Relaxed structures from a DFT study of an O vacancy in amorphous In-Ga oxide (In:Ga = 1:1)

They can include metastable forms and reference structures, such as a clean host or a free molecule. Learned potentials proposed many of the starting structures, and made any amorphous part.

A periodic cell (Ga36In36O107, charge +2), relaxed in r2SCAN:
179
Lattice="13.3057 0 0 0 13.3057 0 0 0 13.3057" pbc="T T T"
O 2.35 2.67 0.038
O 11.454 10.881 0.048
In 10.988 12.986 0.019
In 8.702 6.224 0.069
O 10.18 7.707 0.361
O 5.265 2.64 0.53
O 2.3 6.043 0.45
In 0.499 1.577 0.553
O 8.008 4.18 0.669
Ga 11.835 4.087 0.847
O 6.582 6.266 0.806
In 5.927 8.307 0.75
O 5.937 10.416 0.792
Ga 9.153 2.774 1.03
O 12.677 5.668 1.278
Ga 2.161 11.033 1.251
Ga 7.878 13.278 1.278
Ga 3.598 2.77 1.417
In 2.733 7.792 1.47
O 9.474 12.47 1.456
O 12.041 0.689 1.551
In 12.742 9.758 1.584
O 0.437 11.571 1.648
O 8.009 1.677 1.92
O 0.021 3.208 1.919
In 1.219 4.968 1.938
O 1.609 9.374 1.879
O 9.324 9.626 1.897
O 10.535 3.512 1.964
O 1.271 0.754 2.396
O 9.207 6.226 2.371
O 4.507 8.117 2.441
O 3.43 11.8 2.369
O 4.044 1.363 2.529
Ga 9.925 7.946 2.487
O 6.581 12.891 2.526
O 2.949 4.034 2.573
In 7.198 5.254 2.58
O 11.816 8.162 2.61
Ga 12.839 12.744 2.642
In 6.08 1.866 2.702
Ga 9.781 11.197 2.737
In 5.449 11.078 2.753
O 5.62 3.916 3.017
Ga 2.844 0.106 3.164
O 1.21 6.642 3.32
O 11.551 11.332 3.257
O 6.452 9.299 3.52
In 13.131 2.042 3.682
O 8.277 3.821 3.719
In 10.178 4.615 3.789
Ga 12.723 7.068 3.783
Ga 4.133 4.37 3.982
O 12.045 5.408 4.149
Ga 5.238 7.773 4.071
O 8.531 11.309 4.111
O 6.669 6.591 4.19
O 9.431 8.381 4.309
O 12.815 0.04 4.378
O 3.902 6.158 4.456
Ga 7.974 9.54 4.48
O 6.662 1.533 4.704
O 11.459 2.837 4.811
O 5.548 11.859 4.774
In 7.338 12.911 4.759
O 1.054 3.145 4.915
Ga 2.202 6.596 4.941
O 2.655 0.128 4.971
Ga 7.614 3.002 5.224
Ga 11.643 11.984 5.152
O 12.386 7.953 5.397
O 3.939 3.363 5.495
O 9.152 5.577 5.579
O 1.925 8.303 5.569
O 10.208 13.126 5.572
Ga 7.345 5.898 5.741
Ga 10.694 8.624 5.694
O 10.618 10.439 5.744
In 12.932 4.38 5.826
O 4.89 8.515 5.765
Ga 10.58 1.584 5.865
In 2.436 1.995 6.088
O 6.587 4.252 6.106
O 9.001 2.486 6.276
O 1.144 5.847 6.26
O 7.689 9.719 6.33
O 2.98 10.893 6.406
In 4.501 12.271 6.436
Ga 3.268 9.125 6.487
O 12.723 11.738 6.638
In 1.419 12.399 6.683
In 9.175 11.383 6.849
O 7.723 12.828 6.888
O 0.747 1.087 7.016
Ga 6.377 8.617 6.968
In 0.426 7.789 7.086
O 11.608 5.378 7.173
Ga 9.902 6.001 7.174
O 9.969 7.835 7.216
In 4.824 4.119 7.254
O 6.878 6.851 7.262
O 3.2 0.215 7.427
O 11.191 1.936 7.612
O 0.185 3.776 7.911
O 3.691 5.752 7.932
Ga 12.963 1.995 8.119
O 3.127 2.946 8.066
O 2.503 8.54 8.185
O 12.41 9.012 8.228
O 5.608 11.853 8.232
In 9.425 2.85 8.306
O 5.194 9.014 8.321
Ga 12.459 10.886 8.309
In 1.978 4.7 8.483
O 9.084 4.963 8.548
O 10.348 10.899 8.538
O 1.05 11.251 8.477
Ga 6.93 13.236 8.562
O 5.478 1.158 8.887
Ga 12.295 5.377 8.87
O 0.591 6.394 8.914
O 7.904 1.678 9.009
O 6.067 4.254 8.985
In 3.392 1.133 9.242
In 4.144 7.34 9.164
In 10.421 8.452 9.194
In 7.316 5.991 9.305
Ga 1.955 9.946 9.299
Ga 5.194 10.532 9.381
Ga 6.374 2.591 9.602
O 8.36 7.907 9.681
O 12.98 1.336 9.818
O 11.066 6.512 9.79
O 3.486 10.601 10.124
O 7.828 12.619 10.083
O 12.073 4.082 10.191
O 12.529 11.626 10.235
O 9.801 2.806 10.439
O 5.814 7.061 10.393
In 9.678 11.515 10.419
O 0.875 9.074 10.538
O 2.156 13.18 10.539
Ga 1.026 7.264 10.552
Ga 0.305 13.099 10.625
O 1.765 4.007 10.651
O 2.807 6.819 10.703
In 10.021 4.918 10.776
O 6.28 10.041 10.764
Ga 7.075 8.371 10.912
O 4.038 2.091 11
O 10.63 9.537 11.007
O 10.392 0.002 11.23
In 8.53 1.116 11.244
In 11.535 1.931 11.254
O 6.795 2.507 11.428
Ga 0.132 4.37 11.399
O 7.993 5.386 11.407
Ga 3.138 11.875 11.478
O 0.104 6.177 11.697
In 12.621 10.082 11.659
Ga 3.094 3.419 11.778
O 4.812 12.529 11.848
O 4.37 4.755 12.136
O 8.651 11.168 12.224
O 12.944 0.418 12.293
In 6.589 11.394 12.329
In 5.361 1.155 12.356
Ga 3.542 6.396 12.356
In 6.391 4.324 12.64
O 12.706 3.198 12.657
O 7.663 8.321 12.671
O 10.655 5.165 12.787
O 2.089 11.227 12.76
O 7.185 0.129 12.87
O 9.865 1.734 12.982
In 9.577 9.586 13.047
In 12.01 6.9 13.088
O 4.116 7.959 13.062
O 13.035 8.669 13.11

A periodic cell (Ga36In36O107, charge +2), relaxed in HSE06:
179
Lattice="13.3057 0 0 0 13.3057 0 0 0 13.3057" pbc="T T T"
O 2.348 2.658 0.044
O 11.474 10.877 0.032
In 10.985 12.966 0.011
In 8.699 6.222 0.07
O 10.175 7.701 0.34
O 5.248 2.61 0.52
O 2.327 6.038 0.456
In 0.493 1.573 0.556
O 7.999 4.185 0.662
In 5.946 8.299 0.743
Ga 11.839 4.08 0.848
O 6.606 6.275 0.822
O 5.944 10.401 0.815
Ga 9.143 2.78 1.019
O 12.688 5.657 1.248
Ga 2.158 11.048 1.269
Ga 7.87 13.292 1.27
Ga 3.591 2.755 1.423
In 2.792 7.785 1.44
O 9.455 12.464 1.43
O 12.04 0.66 1.511
In 12.773 9.718 1.539
O 1.639 9.345 1.777
O 0.442 11.507 1.786
O 7.985 1.691 1.899
O 0.022 3.209 1.922
In 1.222 4.979 1.929
O 9.338 9.632 1.882
O 10.523 3.524 1.95
O 1.257 0.749 2.376
O 9.206 6.243 2.374
O 4.54 8.091 2.432
O 3.429 11.8 2.39
Ga 9.923 7.96 2.49
O 6.577 12.899 2.517
O 4.035 1.367 2.555
O 2.937 4.029 2.569
In 7.188 5.262 2.584
O 11.818 8.171 2.599
In 6.069 1.868 2.708
Ga 9.76 11.209 2.729
Ga 12.798 12.744 2.651
In 5.451 11.1 2.763
O 5.609 3.917 3.011
Ga 2.821 0.108 3.169
O 1.183 6.639 3.316
O 11.5 11.383 3.291
O 6.427 9.334 3.566
In 13.146 2.056 3.688
O 8.275 3.848 3.72
In 10.172 4.627 3.776
Ga 12.708 7.078 3.789
Ga 4.121 4.372 3.978
Ga 5.242 7.784 4.079
O 8.509 11.329 4.101
O 12.018 5.426 4.158
O 6.658 6.59 4.194
O 9.424 8.417 4.307
O 12.759 0.094 4.362
O 3.875 6.159 4.447
Ga 7.964 9.567 4.502
O 6.701 1.544 4.683
O 11.457 2.852 4.796
O 5.527 11.918 4.775
In 7.329 12.921 4.767
Ga 2.179 6.61 4.927
O 2.547 0.151 4.957
O 1.03 3.136 4.953
Ga 7.624 3.019 5.225
Ga 11.623 12.008 5.16
O 12.365 7.973 5.391
O 3.921 3.374 5.498
O 9.142 5.582 5.585
O 1.914 8.311 5.577
O 10.203 13.145 5.617
Ga 7.339 5.899 5.743
Ga 10.678 8.646 5.701
In 12.923 4.395 5.826
O 4.883 8.499 5.783
O 10.598 10.458 5.767
Ga 10.586 1.607 5.857
In 2.436 1.991 6.091
O 6.572 4.256 6.094
O 1.098 5.882 6.229
O 9.008 2.505 6.279
O 7.68 9.727 6.348
O 3.01 10.892 6.393
Ga 3.26 9.121 6.492
In 4.556 12.216 6.497
O 12.745 11.744 6.609
In 1.445 12.399 6.665
In 9.181 11.411 6.874
O 7.695 12.81 6.891
Ga 6.375 8.613 6.981
O 0.804 1.075 7.096
In 0.408 7.792 7.071
In 4.816 4.121 7.25
O 11.602 5.357 7.186
Ga 9.904 5.994 7.173
O 9.983 7.826 7.221
O 6.884 6.851 7.263
O 3.26 0.213 7.391
O 11.208 1.969 7.595
O 0.205 3.782 7.913
O 3.675 5.723 7.961
Ga 12.972 2.004 8.125
O 3.143 2.936 8.074
O 2.524 8.538 8.19
O 12.407 9.014 8.218
In 9.443 2.851 8.305
O 5.198 9.007 8.338
Ga 12.473 10.889 8.28
O 5.625 11.837 8.284
O 1.066 11.213 8.425
In 1.985 4.666 8.534
O 9.086 4.955 8.55
O 10.362 10.943 8.541
Ga 6.944 13.239 8.576
O 5.498 1.144 8.918
Ga 12.302 5.381 8.874
O 0.599 6.387 8.914
O 7.916 1.694 8.998
O 6.076 4.246 8.964
In 3.41 1.12 9.217
In 4.144 7.326 9.157
In 10.421 8.432 9.196
In 7.322 5.983 9.302
Ga 1.958 9.938 9.299
Ga 5.186 10.509 9.415
Ga 6.392 2.592 9.593
O 8.364 7.895 9.684
O 12.953 1.339 9.82
O 11.06 6.502 9.79
O 3.475 10.602 10.144
O 7.875 12.645 10.072
O 12.081 4.09 10.191
O 12.582 11.622 10.22
O 9.822 2.796 10.434
O 5.823 7.055 10.365
In 9.679 11.517 10.419
Ga 1.034 7.256 10.549
O 0.878 9.065 10.533
O 2.164 13.175 10.498
Ga 0.315 13.117 10.624
O 1.773 4.006 10.678
O 2.816 6.819 10.706
In 10.022 4.908 10.776
O 6.276 10.029 10.79
Ga 7.078 8.36 10.91
O 4.025 2.056 11.003
O 10.63 9.544 10.981
In 8.542 1.116 11.243
In 11.536 1.92 11.267
O 10.398 13.291 11.255
O 6.797 2.496 11.421
Ga 0.129 4.368 11.405
O 7.997 5.373 11.406
Ga 3.134 11.895 11.483
In 12.607 10.076 11.622
O 0.106 6.174 11.693
Ga 3.104 3.39 11.789
O 4.816 12.514 11.87
O 4.385 4.731 12.136
O 8.636 11.124 12.197
O 12.959 0.435 12.285
In 5.369 1.14 12.341
Ga 3.557 6.371 12.346
In 6.584 11.371 12.36
In 6.402 4.301 12.633
O 12.697 3.197 12.658
O 7.66 8.308 12.666
O 10.648 5.166 12.777
O 2.076 11.333 12.794
O 7.184 0.111 12.859
O 9.845 1.74 12.971
O 4.155 7.924 13.049
In 9.589 9.58 13.041
In 11.997 6.882 13.074
O 12.994 8.658 13.065

A periodic cell (Ga36In36O107, charge +2), relaxed in r2SCAN:
179
Lattice="13.3057 0 0 0 13.3057 0 0 0 13.3057" pbc="T T T"
In 10.999 12.988 0.044
O 2.352 2.663 0.063
In 8.697 6.217 0.084
O 11.491 10.888 0.081
O 2.291 6.034 0.43
O 10.188 7.688 0.389
O 5.262 2.634 0.546
In 0.5 1.574 0.584
O 8.017 4.181 0.678
O 6.571 6.242 0.812
In 5.919 8.294 0.783
O 5.923 10.399 0.847
Ga 11.841 4.097 0.859
Ga 9.166 2.783 1.055
Ga 7.885 0.002 1.255
O 12.681 5.68 1.284
Ga 2.175 11.055 1.317
Ga 3.609 2.782 1.439
In 2.736 7.786 1.436
O 9.466 12.471 1.44
O 12.043 0.68 1.577
In 12.777 9.751 1.585
O 0.454 11.552 1.811
O 8.028 1.688 1.942
O 0.024 3.221 1.935
In 1.222 4.982 1.946
O 1.639 9.371 1.878
O 9.319 9.613 1.898
O 10.544 3.533 1.983
O 1.246 0.765 2.433
O 9.196 6.238 2.392
O 4.51 7.957 2.429
O 3.449 11.813 2.432
O 6.497 12.955 2.382
Ga 9.937 7.946 2.494
O 4.013 1.4 2.592
O 2.964 4.068 2.576
In 7.177 5.24 2.589
O 11.824 8.186 2.621
Ga 9.757 11.199 2.722
Ga 12.786 12.743 2.72
In 6.077 1.79 2.751
In 5.518 11.159 2.822
O 5.634 3.867 3.061
Ga 2.822 0.121 3.182
O 1.21 6.651 3.334
O 11.488 11.367 3.334
O 6.373 9.29 3.545
In 13.124 2.063 3.7
O 8.29 3.852 3.732
In 10.179 4.669 3.79
Ga 12.735 7.113 3.809
Ga 4.138 4.345 4.005
O 8.432 11.275 4.006
Ga 5.201 7.733 4.086
O 12.037 5.467 4.176
O 6.671 6.598 4.203
O 9.428 8.408 4.314
O 12.742 0.09 4.442
Ga 7.933 9.523 4.441
O 3.902 6.123 4.523
O 6.746 1.498 4.734
O 11.453 2.921 4.808
O 5.746 11.992 4.831
O 1.042 3.152 4.949
In 7.654 12.979 4.942
O 2.602 0.132 4.984
Ga 2.197 6.589 4.957
Ga 7.593 3.035 5.216
Ga 11.469 12.067 5.203
O 10.014 13.296 5.268
O 12.373 8.029 5.406
O 3.944 3.33 5.512
O 9.149 5.61 5.603
O 1.888 8.303 5.566
Ga 10.676 8.674 5.706
Ga 10.525 1.664 5.8
In 12.913 4.403 5.837
Ga 7.341 5.901 5.753
O 4.831 8.485 5.778
O 10.476 10.503 5.816
In 2.429 1.994 6.111
O 6.554 4.267 6.094
O 8.97 2.551 6.299
O 1.128 5.855 6.275
O 7.6 9.63 6.309
O 2.997 10.92 6.318
In 4.54 12.286 6.41
Ga 3.217 9.148 6.473
In 1.389 12.404 6.636
O 12.589 11.851 6.694
Ga 6.288 8.552 6.981
O 0.774 1.081 7.079
In 0.405 7.784 7.099
In 8.975 11.042 7.102
O 7.881 12.761 7.052
O 11.619 5.454 7.188
Ga 9.897 6.039 7.197
O 9.946 7.883 7.234
In 4.811 4.125 7.265
O 6.84 6.817 7.289
O 3.221 0.195 7.42
O 11.166 1.907 7.56
O 0.151 3.774 7.92
O 3.666 5.741 7.951
Ga 12.926 1.986 8.113
O 3.12 2.94 8.086
O 2.499 8.548 8.179
O 12.398 9.019 8.236
O 5.639 11.822 8.231
In 9.421 2.838 8.322
Ga 12.477 10.884 8.311
O 5.178 9.008 8.362
O 1.062 11.196 8.379
In 1.956 4.681 8.503
O 9.093 4.97 8.564
Ga 6.937 13.216 8.627
O 10.267 10.739 8.673
O 5.479 1.127 8.928
Ga 12.285 5.393 8.891
O 0.587 6.399 8.929
O 7.9 1.666 9.04
O 6.068 4.24 8.983
In 3.382 1.112 9.24
In 4.129 7.331 9.174
In 10.414 8.459 9.245
In 7.311 5.98 9.331
Ga 1.959 9.949 9.298
Ga 5.186 10.536 9.411
Ga 6.363 2.582 9.617
O 8.34 7.92 9.698
O 12.925 1.339 9.821
O 11.06 6.525 9.819
O 3.47 10.62 10.146
O 7.818 12.601 10.144
O 12.063 4.093 10.206
O 12.556 11.613 10.209
O 9.799 2.801 10.446
O 5.8 7.048 10.408
O 0.878 9.087 10.542
In 9.644 11.497 10.507
O 2.13 13.161 10.53
Ga 1.023 7.273 10.564
Ga 0.281 13.12 10.631
O 1.757 3.997 10.665
O 2.799 6.82 10.71
In 10.014 4.917 10.789
O 6.261 10.039 10.802
Ga 7.052 8.363 10.939
O 4.015 2.063 11.012
O 10.642 9.512 11.092
In 8.525 1.12 11.265
In 11.522 1.94 11.293
O 10.389 13.291 11.264
O 6.782 2.518 11.441
Ga 0.127 4.372 11.412
O 7.992 5.382 11.416
Ga 3.11 11.884 11.515
O 0.099 6.18 11.698
In 12.63 10.091 11.677
Ga 3.086 3.401 11.793
O 4.79 12.521 11.893
O 4.366 4.739 12.133
O 12.943 0.422 12.309
O 8.62 11.139 12.288
In 5.356 1.153 12.371
Ga 3.553 6.384 12.351
In 6.559 11.383 12.39
O 12.712 3.2 12.674
In 6.386 4.315 12.666
O 7.658 8.296 12.693
O 7.2 0.144 12.839
O 10.658 5.162 12.796
O 2.058 11.29 12.826
O 9.883 1.752 12.994
O 4.126 7.955 13.046
In 12.011 6.902 13.088
O 13.059 8.662 13.114
In 9.577 9.559 13.071

A periodic cell (Ga36In36O107, charge +2), relaxed in HSE06:
179
Lattice="13.3057 0 0 0 13.3057 0 0 0 13.3057" pbc="T T T"
In 10.989 12.957 0.038
O 2.347 2.648 0.058
In 8.695 6.206 0.09
O 11.527 10.887 0.065
O 2.312 6.036 0.428
O 10.183 7.674 0.386
O 5.245 2.621 0.528
In 0.492 1.563 0.573
O 8.012 4.18 0.675
Ga 11.843 4.09 0.845
O 6.587 6.237 0.831
In 5.937 8.281 0.79
O 5.913 10.379 0.878
Ga 9.158 2.783 1.052
O 12.692 5.668 1.242
Ga 7.881 0.013 1.253
Ga 2.168 11.083 1.339
Ga 3.601 2.774 1.435
In 2.792 7.783 1.4
O 9.457 12.474 1.44
O 12.051 0.635 1.534
In 12.817 9.714 1.523
O 1.67 9.353 1.755
O 8.012 1.697 1.937
O 0.025 3.22 1.921
In 1.222 4.996 1.928
O 9.339 9.621 1.89
O 10.537 3.546 1.963
O 0.459 11.483 1.961
O 6.472 12.963 2.348
O 1.234 0.763 2.402
O 9.197 6.255 2.405
O 4.531 7.94 2.425
Ga 9.947 7.959 2.497
O 3.444 11.82 2.462
O 4.006 1.41 2.605
O 2.95 4.067 2.564
In 7.169 5.24 2.597
O 11.836 8.2 2.602
Ga 9.745 11.206 2.728
Ga 12.745 12.732 2.736
In 6.069 1.784 2.76
In 5.517 11.181 2.84
O 5.624 3.864 3.056
Ga 2.801 0.134 3.176
O 1.183 6.653 3.326
O 11.441 11.409 3.389
O 6.347 9.311 3.571
In 13.141 2.075 3.693
O 8.291 3.876 3.736
In 10.176 4.683 3.774
Ga 12.719 7.13 3.814
Ga 4.125 4.351 3.992
O 8.422 11.286 4.012
Ga 5.198 7.733 4.093
O 12.011 5.494 4.186
O 6.658 6.592 4.211
O 9.437 8.456 4.314
O 12.688 0.146 4.429
Ga 7.917 9.535 4.44
O 3.872 6.13 4.502
O 6.792 1.504 4.713
O 11.455 2.945 4.784
O 5.775 12.034 4.835
Ga 2.173 6.61 4.938
O 2.484 0.189 4.954
O 1.014 3.144 4.978
In 7.688 12.999 4.965
Ga 7.608 3.046 5.219
Ga 11.451 12.087 5.235
O 10.003 0.016 5.301
O 12.352 8.059 5.398
O 3.92 3.358 5.511
O 9.138 5.61 5.613
O 1.872 8.318 5.572
Ga 10.665 8.712 5.726
Ga 10.538 1.695 5.783
In 12.902 4.42 5.837
Ga 7.334 5.89 5.757
O 4.817 8.456 5.796
O 10.463 10.537 5.894
In 2.427 2.01 6.11
O 6.54 4.26 6.083
O 1.084 5.895 6.239
O 3.067 10.928 6.245
O 8.987 2.576 6.302
O 7.566 9.607 6.298
Ga 3.21 9.157 6.463
In 4.641 12.226 6.471
In 1.468 12.422 6.59
O 12.659 11.854 6.671
Ga 6.274 8.523 6.992
In 0.381 7.792 7.075
In 8.894 11.01 7.121
O 7.844 12.749 7.063
O 0.862 1.061 7.184
O 11.617 5.447 7.204
Ga 9.896 6.033 7.198
O 9.959 7.872 7.238
In 4.802 4.125 7.26
O 6.836 6.797 7.294
O 3.316 0.198 7.361
O 11.194 1.93 7.535
O 0.182 3.771 7.897
O 3.647 5.71 7.976
Ga 12.947 1.995 8.11
O 3.137 2.933 8.086
O 2.554 8.552 8.179
O 12.403 9.055 8.209
In 9.452 2.834 8.322
Ga 12.663 10.88 8.271
O 1.204 11.161 8.311
O 5.667 11.8 8.294
O 5.214 8.989 8.401
In 1.953 4.652 8.537
O 9.102 4.958 8.573
Ga 6.947 13.234 8.651
O 9.985 10.611 8.758
O 5.496 1.131 8.94
Ga 12.271 5.457 8.907
O 0.592 6.415 8.919
O 7.918 1.687 9.026
O 6.073 4.234 8.963
In 3.4 1.101 9.199
In 4.134 7.307 9.166
In 7.309 5.961 9.339
In 10.342 8.479 9.253
Ga 2.023 9.929 9.32
Ga 5.209 10.506 9.462
Ga 6.385 2.588 9.606
O 8.312 7.87 9.722
O 12.898 1.347 9.819
O 11.034 6.559 9.827
O 12.629 11.6 10.128
O 12.063 4.127 10.178
O 3.496 10.614 10.2
O 7.794 12.661 10.189
O 9.824 2.789 10.445
O 5.789 7.021 10.408
O 0.885 9.092 10.524
In 9.543 11.487 10.539
O 2.142 13.153 10.48
Ga 1.027 7.276 10.562
Ga 0.295 13.14 10.609
O 1.758 3.997 10.677
O 2.803 6.834 10.711
In 10.013 4.914 10.781
O 6.285 10.026 10.847
O 3.997 2.026 11.006
Ga 7.035 8.329 10.96
O 10.627 9.513 11.11
In 8.528 1.132 11.282
In 11.514 1.909 11.305
O 10.378 13.251 11.283
O 6.781 2.516 11.433
Ga 0.115 4.368 11.397
O 7.992 5.36 11.422
Ga 3.109 11.917 11.53
In 12.595 10.088 11.622
O 0.095 6.176 11.68
Ga 3.09 3.373 11.79
O 4.791 12.52 11.929
O 4.372 4.715 12.127
O 12.951 0.425 12.283
Ga 3.568 6.363 12.334
O 8.587 11.109 12.329
In 5.364 1.15 12.356
In 6.535 11.374 12.443
O 12.696 3.194 12.655
In 6.388 4.299 12.669
O 7.657 8.267 12.706
O 7.196 0.143 12.842
O 10.651 5.164 12.777
O 2.046 11.417 12.868
O 9.865 1.748 12.988
O 4.171 7.919 13.033
O 13.022 8.652 13.048
In 11.997 6.888 13.063
In 9.583 9.542 13.074

A periodic cell (Ga36In36O107, charge +2), relaxed in r2SCAN:
179
Lattice="13.3057 0 0 0 13.3057 0 0 0 13.3057" pbc="T T T"
In 8.792 6.229 0.112
O 11.637 10.875 0.072
In 11.102 12.964 0.05
O 10.298 7.716 0.309
O 2.227 5.818 0.454
In 0.632 1.61 0.576
O 5.314 2.705 0.602
In 5.991 8.267 0.702
Ga 11.889 4.111 0.831
O 8.129 4.197 0.764
O 6.64 6.215 0.815
O 6.101 10.356 0.827
In 2.92 7.598 1.045
Ga 9.252 2.797 1.141
Ga 7.902 0 1.192
O 12.614 5.72 1.332
Ga 2.236 11.03 1.301
O 9.455 12.405 1.292
Ga 3.62 2.858 1.444
In 12.949 9.601 1.535
O 12.122 0.663 1.62
O 1.864 9.249 1.571
O 9.329 9.639 1.783
O 8.101 1.651 1.945
O 0.08 3.226 1.893
In 1.194 5.076 2.042
O 6.333 13.051 2.05
O 10.664 3.506 2.053
O 0.569 11.337 2.122
O 4.584 7.921 2.292
O 1.285 0.67 2.398
O 9.217 6.301 2.401
O 3.473 11.829 2.447
Ga 9.926 8.028 2.491
O 4.048 1.456 2.587
In 6.12 1.847 2.733
O 2.883 3.991 2.664
In 7.176 5.324 2.661
O 11.806 8.253 2.666
In 5.574 11.192 2.69
Ga 9.722 11.199 2.664
Ga 12.899 12.709 2.739
Ga 2.884 0.174 3.146
O 5.631 3.934 3.055
O 11.411 11.489 3.323
O 1.061 6.675 3.455
In 12.809 2.11 3.565
O 8.292 3.857 3.741
O 6.247 9.382 3.684
In 10.146 4.713 3.797
Ga 12.617 7.128 3.874
O 8.344 11.35 3.89
Ga 4.125 4.417 3.992
Ga 5.109 7.814 4.079
O 11.988 5.446 4.235
O 6.584 6.642 4.264
O 9.306 8.5 4.271
O 3.781 6.19 4.401
O 12.764 0.152 4.452
Ga 7.815 9.635 4.572
O 5.78 12.134 4.605
O 6.814 1.548 4.702
O 11.284 2.919 4.833
O 0.797 3.092 4.894
Ga 2.129 6.684 4.991
In 7.688 13.016 5.003
O 2.751 0.337 5.059
Ga 11.419 12.038 5.148
Ga 7.626 3.094 5.269
O 3.97 3.34 5.468
O 12.094 7.964 5.469
O 9.971 13.26 5.469
O 1.577 8.374 5.612
O 9.071 5.625 5.656
Ga 7.262 6.035 5.847
O 4.493 8.388 5.784
Ga 10.433 8.714 5.75
O 10.44 10.541 5.849
O 2.804 11.087 5.781
Ga 10.511 1.661 5.923
In 12.88 4.446 5.901
In 4.367 12.437 5.942
In 2.291 2.273 6.019
O 6.595 4.323 6.15
Ga 2.988 9.353 6.219
O 1.134 5.867 6.319
O 8.885 2.436 6.449
O 7.84 9.771 6.395
In 1.258 12.404 6.377
O 12.656 11.758 6.489
In 0.141 7.793 7.082
O 7.562 12.738 7.088
In 4.93 3.83 7.325
O 11.642 5.537 7.264
Ga 9.862 5.944 7.254
O 9.734 7.823 7.3
In 9.168 11.367 7.264
O 1.186 0.984 7.374
O 6.847 6.96 7.424
O 11.266 1.961 7.608
O 3.904 5.672 7.694
O 0.31 3.763 7.87
In 4.704 7.576 7.894
O 4.4 12.761 7.934
O 3.062 2.933 8.015
O 2.928 8.839 8.031
Ga 7.63 8.787 7.974
Ga 13.072 2.008 8.149
O 12.251 9.153 8.236
O 1.145 11.166 8.198
Ga 12.523 11.043 8.278
Ga 6.458 0.062 8.435
O 5.478 1.699 8.354
O 5.833 9.316 8.404
In 9.3 2.636 8.456
In 2.119 4.914 8.499
O 10.823 11.874 8.533
O 9.111 4.841 8.617
O 0.558 6.516 8.863
O 8.861 10.071 8.887
In 3.418 1.066 9.015
Ga 12.311 5.471 8.976
O 6.118 4.179 9.088
Ga 2.153 10.034 9.218
In 10.415 8.477 9.262
O 7.801 1.365 9.396
In 7.289 5.818 9.421
O 8.187 7.775 9.635
Ga 5.371 10.642 9.598
O 13 1.354 9.845
O 6.341 12.191 9.836
Ga 6.185 2.552 9.873
O 11.016 6.549 9.862
O 3.568 10.803 10.144
O 12.155 4.115 10.213
O 2.879 6.557 10.235
O 5.731 7.005 10.347
O 12.878 11.629 10.298
In 9.94 11.431 10.359
O 2.28 0.007 10.523
O 9.867 2.779 10.467
Ga 1.241 7.272 10.511
O 1.11 9.087 10.454
O 1.871 3.887 10.593
Ga 0.436 13.193 10.688
O 4.341 2.08 10.812
In 10.049 4.889 10.797
Ga 6.991 8.282 10.995
O 10.872 9.569 11.018
O 6.01 9.803 11.135
In 11.62 1.954 11.314
O 10.36 13.294 11.305
In 8.619 1.265 11.449
Ga 0.296 4.367 11.389
Ga 4.261 6.54 11.422
O 8.054 5.365 11.459
O 6.859 2.559 11.619
O 0.191 6.189 11.58
Ga 3.151 11.969 11.561
Ga 3.276 3.413 11.683
In 12.896 10.104 11.676
O 4.557 4.748 11.944
O 8.64 11.046 11.952
O 13.01 0.469 12.341
In 6.589 11.383 12.332
O 4.719 12.535 12.315
In 5.392 1.143 12.523
O 7.311 0.116 12.715
O 12.825 3.23 12.657
O 7.781 8.193 12.667
In 6.451 4.341 12.807
O 10.713 5.119 12.791
O 4.325 7.777 12.766
O 1.955 11.43 12.817
In 12.095 6.856 13.003
O 13.174 8.596 13.037
In 9.68 9.604 12.973
O 10.024 1.823 13.053
O 2.56 2.539 13.235
